Relaxed surfaces of AlGa3O6 (P21/m)

Miller indices refer to the conventional cell with roughly a = 12.1 Å, b = 3.0 Å, c = 5.8 Å, beta = 104.0°. A slab's termination, or an adsorbate's site, needn't be the most stable one. Unless it was free, the lattice is the bulk crystal's, which may come from another functional.

A (100) slab (2 Al, 6 Ga and 12 O atoms), relaxed in r2SCAN:
20
Lattice="2.996 0 0 0 5.7664 0 0 0 23.8765" pbc="T T F"
O 2.247 0.883 7.01
O 2.247 3.397 7.029
Ga 0.749 2.138 7.281
Ga 2.247 5.028 7.92
O 0.749 5.037 9.009
O 0.749 2.115 9.171
Ga 2.247 2.154 10.213
Al 0.749 4.966 10.874
O 2.247 3.799 11.003
O 2.247 0.505 11.069
O 0.749 5.159 12.808
O 0.749 1.864 12.874
Al 2.247 0.697 13.002
Ga 0.749 3.509 13.663
O 2.247 3.548 14.705
O 2.247 0.626 14.867
Ga 0.749 0.635 15.957
Ga 2.247 3.526 16.596
O 0.749 2.266 16.848
O 0.749 4.781 16.866

A (100) slab with H added as an adsorbate (4 Al, 12 Ga, 1 H and 24 O atoms, net moment 0.3 μB), relaxed in r2SCAN with the first 26 atoms held:
41
Lattice="-5.992 0 0 -2.996 -5.7664 0 0 0 23.8765" pbc="T T F"
O -6.741 -4.884 5.76
O -3.745 -4.884 5.76
O -6.741 -2.369 5.779
O -3.745 -2.369 5.779
Ga -5.243 -3.629 6.031
Ga -2.247 -3.629 6.031
Ga -3.745 -0.738 6.67
Ga -0.749 -0.738 6.67
O -5.243 -0.729 7.759
O -2.247 -0.729 7.759
O -5.243 -3.651 7.921
O -2.247 -3.651 7.921
Ga -6.741 -3.612 8.963
Ga -3.745 -3.612 8.963
Al -5.243 -0.8 9.624
Al -2.247 -0.8 9.624
O -6.741 -5.262 9.819
O -3.745 -5.262 9.819
O -6.741 -1.967 9.753
O -3.745 -1.967 9.753
O -5.243 -3.902 11.624
O -2.247 -3.902 11.624
O -5.243 -0.608 11.558
O -2.247 -0.608 11.558
Al -6.741 -5.069 11.752
Al -3.745 -5.069 11.752
Ga -5.242 -2.262 12.425
Ga -2.247 -2.247 12.423
O -6.738 -2.216 13.505
O -3.747 -2.217 13.506
O -6.718 -5.161 13.606
O -3.768 -5.161 13.607
Ga -8.239 -5.068 14.604
Ga -5.243 -5.159 14.758
Ga -6.797 -2.334 15.408
Ga -3.688 -2.335 15.41
O -5.243 -3.478 15.632
O -2.246 -3.589 15.683
O -2.247 -1.024 15.682
O -5.246 -0.857 15.763
H -5.244 -0.568 16.693
